Relaxed structures from a DFT study of the reaction Cl* + H* → HCl(g) (recombinative desorption) at the two atoms of one dimer (Ge-Cl and Ge-H) on otherwise clean Ge(001)-2×1, strained by −3.0% in its plane

They can include metastable forms and reference structures, such as a clean host or a free molecule. Learned potentials proposed many of the starting structures, and made any amorphous part.

A slab (ClGe112H33), relaxed in r2SCAN+rVV10 with the first 64 atoms held:
146
Lattice="15.5209 0 0 0 15.5209 0 0 0 25" pbc="T T F"
H 1.94 0.792 6
H 5.82 0.792 6
H 9.701 0.792 6
H 13.581 0.792 6
H 1.94 3.088 6
H 5.82 3.088 6
H 9.701 3.088 6
H 13.581 3.088 6
H 1.94 4.672 6
H 5.82 4.672 6
H 9.701 4.672 6
H 13.581 4.672 6
H 1.94 6.968 6
H 5.82 6.968 6
H 9.701 6.968 6
H 13.581 6.968 6
H 1.94 8.552 6
H 5.82 8.552 6
H 9.701 8.552 6
H 13.581 8.552 6
H 1.94 10.849 6
H 5.82 10.849 6
H 9.701 10.849 6
H 13.581 10.849 6
H 1.94 12.433 6
H 5.82 12.433 6
H 9.701 12.433 6
H 13.581 12.433 6
H 1.94 14.729 6
H 5.82 14.729 6
H 9.701 14.729 6
H 13.581 14.729 6
Ge 1.94 1.94 7.026
Ge 5.82 1.94 7.026
Ge 9.701 1.94 7.026
Ge 13.581 1.94 7.026
Ge 1.94 5.82 7.026
Ge 5.82 5.82 7.026
Ge 9.701 5.82 7.026
Ge 13.581 5.82 7.026
Ge 1.94 9.701 7.026
Ge 5.82 9.701 7.026
Ge 9.701 9.701 7.026
Ge 13.581 9.701 7.026
Ge 1.94 13.581 7.026
Ge 5.82 13.581 7.026
Ge 9.701 13.581 7.026
Ge 13.581 13.581 7.026
Ge 0 1.94 8.47
Ge 3.88 1.94 8.47
Ge 7.76 1.94 8.47
Ge 11.641 1.94 8.47
Ge 0 5.82 8.47
Ge 3.88 5.82 8.47
Ge 7.76 5.82 8.47
Ge 11.641 5.82 8.47
Ge 0 9.701 8.47
Ge 3.88 9.701 8.47
Ge 7.76 9.701 8.47
Ge 11.641 9.701 8.47
Ge 0 13.581 8.47
Ge 3.88 13.581 8.47
Ge 7.76 13.581 8.47
Ge 11.641 13.581 8.47
Ge 3.897 -0.001 9.909
Ge 7.705 0 9.918
Ge 11.651 -0.001 9.911
Ge 15.463 0 9.915
Ge 3.931 3.878 9.911
Ge 7.746 3.879 9.903
Ge 11.697 3.879 9.914
Ge 15.503 3.881 9.906
Ge 3.891 7.76 9.907
Ge 7.716 7.761 9.91
Ge 11.665 7.76 9.906
Ge 15.463 7.761 9.916
Ge 3.931 11.643 9.911
Ge 7.747 11.643 9.904
Ge 11.697 11.642 9.914
Ge 15.504 11.642 9.907
Ge 1.92 0.001 11.274
Ge 9.677 0 11.287
Ge 1.957 3.883 11.274
Ge 9.717 3.886 11.271
Ge 1.919 7.761 11.278
Ge 9.689 7.761 11.269
Ge 1.958 11.643 11.274
Ge 9.719 11.638 11.273
Ge 5.793 -0.001 11.441
Ge 13.549 0 11.436
Ge 5.847 3.869 11.423
Ge 13.611 3.884 11.436
Ge 5.799 7.759 11.421
Ge 13.554 7.76 11.444
Ge 5.847 11.649 11.423
Ge 13.611 11.635 11.436
Ge 1.94 1.943 12.695
Ge 9.706 1.95 12.703
Ge 1.943 5.82 12.704
Ge 9.745 5.82 12.682
Ge 1.943 9.704 12.698
Ge 9.745 9.702 12.681
Ge 1.941 13.583 12.701
Ge 9.707 13.573 12.709
Ge 5.82 1.942 12.927
Ge 13.585 1.941 12.919
Ge 5.796 5.814 12.894
Ge 13.574 5.815 12.929
Ge 5.795 9.704 12.895
Ge 13.574 9.705 12.931
Ge 5.822 13.577 12.925
Ge 13.585 13.579 12.918
Ge 7.831 5.819 14.229
Ge 7.831 9.7 14.228
Ge 0.071 1.802 14.304
Ge 7.831 1.791 14.312
Ge 3.808 2.078 14.303
Ge 11.58 2.077 14.309
Ge 3.813 5.676 14.313
Ge 11.557 5.715 14.301
Ge 0.067 5.957 14.304
Ge 0.07 9.56 14.302
Ge 3.809 9.839 14.309
Ge 11.555 9.806 14.3
Ge 3.813 13.438 14.308
Ge 11.584 13.442 14.314
Ge 0.069 13.716 14.307
Ge 7.83 13.726 14.316
Ge 10.665 -0.001 15.123
Ge 0.978 3.881 15.125
Ge 2.908 7.757 15.128
Ge 0.979 11.636 15.123
Ge 2.901 15.518 15.12
Ge 8.808 3.824 15.159
Ge 8.808 11.693 15.161
Ge 8.576 7.759 15.485
Ge 11.063 7.76 15.512
Ge 0.534 0 15.975
Ge 8.298 -0.001 15.98
Ge 3.348 3.873 15.983
Ge 11.176 3.897 15.98
Ge 0.537 7.759 15.974
Ge 3.349 11.639 15.982
Ge 11.176 11.62 15.981
H 11.51 7.762 16.982
Cl 7.687 7.76 17.487

A slab (Ge112H32), relaxed in r2SCAN+rVV10 with the first 64 atoms held:
144
Lattice="15.5209 0 0 0 15.5209 0 0 0 25" pbc="T T F"
H 1.94 0.792 6
H 5.82 0.792 6
H 9.701 0.792 6
H 13.581 0.792 6
H 1.94 3.088 6
H 5.82 3.088 6
H 9.701 3.088 6
H 13.581 3.088 6
H 1.94 4.672 6
H 5.82 4.672 6
H 9.701 4.672 6
H 13.581 4.672 6
H 1.94 6.968 6
H 5.82 6.968 6
H 9.701 6.968 6
H 13.581 6.968 6
H 1.94 8.552 6
H 5.82 8.552 6
H 9.701 8.552 6
H 13.581 8.552 6
H 1.94 10.849 6
H 5.82 10.849 6
H 9.701 10.849 6
H 13.581 10.849 6
H 1.94 12.433 6
H 5.82 12.433 6
H 9.701 12.433 6
H 13.581 12.433 6
H 1.94 14.729 6
H 5.82 14.729 6
H 9.701 14.729 6
H 13.581 14.729 6
Ge 1.94 1.94 7.026
Ge 5.82 1.94 7.026
Ge 9.701 1.94 7.026
Ge 13.581 1.94 7.026
Ge 1.94 5.82 7.026
Ge 5.82 5.82 7.026
Ge 9.701 5.82 7.026
Ge 13.581 5.82 7.026
Ge 1.94 9.701 7.026
Ge 5.82 9.701 7.026
Ge 9.701 9.701 7.026
Ge 13.581 9.701 7.026
Ge 1.94 13.581 7.026
Ge 5.82 13.581 7.026
Ge 9.701 13.581 7.026
Ge 13.581 13.581 7.026
Ge 0 1.94 8.47
Ge 3.88 1.94 8.47
Ge 7.76 1.94 8.47
Ge 11.641 1.94 8.47
Ge 0 5.82 8.47
Ge 3.88 5.82 8.47
Ge 7.76 5.82 8.47
Ge 11.641 5.82 8.47
Ge 0 9.701 8.47
Ge 3.88 9.701 8.47
Ge 7.76 9.701 8.47
Ge 11.641 9.701 8.47
Ge 0 13.581 8.47
Ge 3.88 13.581 8.47
Ge 7.76 13.581 8.47
Ge 11.641 13.581 8.47
Ge 3.9 -0.001 9.91
Ge 7.708 0 9.917
Ge 11.658 0 9.909
Ge 15.466 0 9.914
Ge 3.93 3.879 9.912
Ge 7.745 3.878 9.902
Ge 11.695 3.88 9.916
Ge 15.496 3.882 9.909
Ge 3.888 7.76 9.907
Ge 7.718 7.761 9.906
Ge 11.663 7.76 9.91
Ge 15.459 7.761 9.915
Ge 3.93 11.641 9.912
Ge 7.746 11.643 9.903
Ge 11.695 11.64 9.916
Ge 15.497 11.64 9.909
Ge 1.923 0 11.274
Ge 9.683 0 11.281
Ge 1.954 3.881 11.271
Ge 9.712 3.883 11.272
Ge 1.915 7.76 11.278
Ge 9.683 7.761 11.274
Ge 1.955 11.643 11.271
Ge 9.714 11.641 11.274
Ge 5.798 -0.001 11.442
Ge 13.555 0 11.436
Ge 5.85 3.868 11.425
Ge 13.604 3.894 11.446
Ge 5.804 7.759 11.414
Ge 13.556 7.76 11.448
Ge 5.849 11.649 11.425
Ge 13.605 11.626 11.446
Ge 1.942 1.942 12.694
Ge 9.711 1.944 12.7
Ge 1.942 5.817 12.701
Ge 9.77 5.82 12.691
Ge 1.943 9.705 12.697
Ge 9.769 9.703 12.691
Ge 1.943 13.581 12.699
Ge 9.713 13.58 12.705
Ge 5.825 1.943 12.929
Ge 13.588 1.942 12.917
Ge 5.801 5.821 12.891
Ge 13.554 5.824 12.947
Ge 5.8 9.697 12.892
Ge 13.554 9.696 12.949
Ge 5.827 13.576 12.927
Ge 13.589 13.578 12.916
Ge 0.074 1.804 14.303
Ge 7.84 1.792 14.31
Ge 3.811 2.08 14.302
Ge 11.586 2.082 14.308
Ge 3.814 5.678 14.308
Ge 7.818 5.812 14.276
Ge 0.064 5.959 14.301
Ge 0.067 9.559 14.299
Ge 7.817 9.703 14.276
Ge 3.812 9.84 14.306
Ge 3.816 13.44 14.306
Ge 11.59 13.438 14.313
Ge 0.072 13.715 14.306
Ge 7.839 13.724 14.313
Ge 11.548 5.82 14.353
Ge 11.547 9.702 14.352
Ge 2.903 -0.001 15.12
Ge 10.677 -0.001 15.121
Ge 8.851 3.82 15.146
Ge 0.977 3.885 15.124
Ge 2.906 7.759 15.122
Ge 0.978 11.634 15.122
Ge 8.85 11.695 15.148
Ge 8.948 7.757 15.161
Ge 11.29 7.761 15.926
Ge 0.537 0 15.973
Ge 3.35 3.876 15.979
Ge 11.202 3.923 15.959
Ge 0.541 7.76 15.97
Ge 3.351 11.642 15.978
Ge 11.202 11.596 15.96
Ge 8.308 15.519 15.978

A slab (ClGe112H33), relaxed in r2SCAN+rVV10 with the first 64 atoms held:
146
Lattice="15.5209 0 0 0 15.5209 0 0 0 25" pbc="T T F"
H 1.94 0.792 6
H 5.82 0.792 6
H 9.701 0.792 6
H 13.581 0.792 6
H 1.94 3.088 6
H 5.82 3.088 6
H 9.701 3.088 6
H 13.581 3.088 6
H 1.94 4.672 6
H 5.82 4.672 6
H 9.701 4.672 6
H 13.581 4.672 6
H 1.94 6.968 6
H 5.82 6.968 6
H 9.701 6.968 6
H 13.581 6.968 6
H 1.94 8.552 6
H 5.82 8.552 6
H 9.701 8.552 6
H 13.581 8.552 6
H 1.94 10.849 6
H 5.82 10.849 6
H 9.701 10.849 6
H 13.581 10.849 6
H 1.94 12.433 6
H 5.82 12.433 6
H 9.701 12.433 6
H 13.581 12.433 6
H 1.94 14.729 6
H 5.82 14.729 6
H 9.701 14.729 6
H 13.581 14.729 6
Ge 1.94 1.94 7.026
Ge 5.82 1.94 7.026
Ge 9.701 1.94 7.026
Ge 13.581 1.94 7.026
Ge 1.94 5.82 7.026
Ge 5.82 5.82 7.026
Ge 9.701 5.82 7.026
Ge 13.581 5.82 7.026
Ge 1.94 9.701 7.026
Ge 5.82 9.701 7.026
Ge 9.701 9.701 7.026
Ge 13.581 9.701 7.026
Ge 1.94 13.581 7.026
Ge 5.82 13.581 7.026
Ge 9.701 13.581 7.026
Ge 13.581 13.581 7.026
Ge 0 1.94 8.47
Ge 3.88 1.94 8.47
Ge 7.76 1.94 8.47
Ge 11.641 1.94 8.47
Ge 0 5.82 8.47
Ge 3.88 5.82 8.47
Ge 7.76 5.82 8.47
Ge 11.641 5.82 8.47
Ge 0 9.701 8.47
Ge 3.88 9.701 8.47
Ge 7.76 9.701 8.47
Ge 11.641 9.701 8.47
Ge 0 13.581 8.47
Ge 3.88 13.581 8.47
Ge 7.76 13.581 8.47
Ge 11.641 13.581 8.47
Ge 3.939 0 9.915
Ge 7.75 0 9.91
Ge 11.697 0 9.917
Ge 15.505 0.001 9.909
Ge 3.895 3.879 9.905
Ge 7.704 3.879 9.915
Ge 11.654 3.877 9.903
Ge 15.469 3.879 9.912
Ge 3.939 7.76 9.916
Ge 7.738 7.761 9.905
Ge 11.686 7.76 9.912
Ge 15.509 7.761 9.907
Ge 3.895 11.641 9.905
Ge 7.704 11.642 9.915
Ge 11.656 11.642 9.902
Ge 15.469 11.642 9.912
Ge 1.961 0.003 11.273
Ge 9.725 -0.001 11.286
Ge 1.922 3.883 11.275
Ge 9.684 3.88 11.272
Ge 1.962 7.764 11.278
Ge 9.712 7.76 11.272
Ge 1.922 11.641 11.275
Ge 9.686 11.634 11.269
Ge 5.853 0 11.436
Ge 13.609 0 11.44
Ge 5.787 3.882 11.433
Ge 13.552 3.874 11.425
Ge 5.849 7.76 11.443
Ge 13.603 7.761 11.424
Ge 5.788 11.64 11.434
Ge 13.553 11.648 11.425
Ge 1.94 1.942 12.698
Ge 9.695 1.945 12.708
Ge 1.94 5.822 12.701
Ge 9.664 5.815 12.681
Ge 1.941 9.704 12.704
Ge 9.664 9.703 12.683
Ge 1.94 13.583 12.697
Ge 9.696 13.569 12.701
Ge 5.816 1.942 12.918
Ge 13.58 1.943 12.923
Ge 5.822 5.813 12.926
Ge 13.6 5.817 12.901
Ge 5.822 9.708 12.924
Ge 13.6 9.705 12.9
Ge 5.818 13.58 12.92
Ge 13.58 13.578 12.925
Ge 11.566 5.843 14.241
Ge 11.566 9.683 14.242
Ge 3.81 1.803 14.305
Ge 11.572 1.797 14.314
Ge 0.069 2.075 14.304
Ge 7.818 2.083 14.314
Ge 0.068 5.678 14.309
Ge 7.841 5.686 14.288
Ge 3.812 5.962 14.307
Ge 3.816 9.56 14.309
Ge 0.069 9.836 14.309
Ge 7.84 9.837 14.288
Ge 0.069 13.437 14.305
Ge 7.824 13.44 14.308
Ge 3.809 13.718 14.304
Ge 11.57 13.727 14.311
Ge 8.734 0.002 15.118
Ge 2.901 3.883 15.123
Ge 0.98 7.757 15.123
Ge 2.904 11.638 15.125
Ge 0.978 15.517 15.12
Ge 10.601 3.834 15.158
Ge 10.601 11.692 15.16
Ge 8.387 7.762 15.43
Ge 10.874 7.763 15.549
Ge 3.346 0 15.975
Ge 11.101 0.001 15.977
Ge 0.531 3.874 15.978
Ge 8.232 3.897 15.992
Ge 3.349 7.76 15.984
Ge 0.533 11.639 15.979
Ge 8.231 11.629 15.991
H 11.449 7.762 16.971
Cl 7.618 7.758 17.484
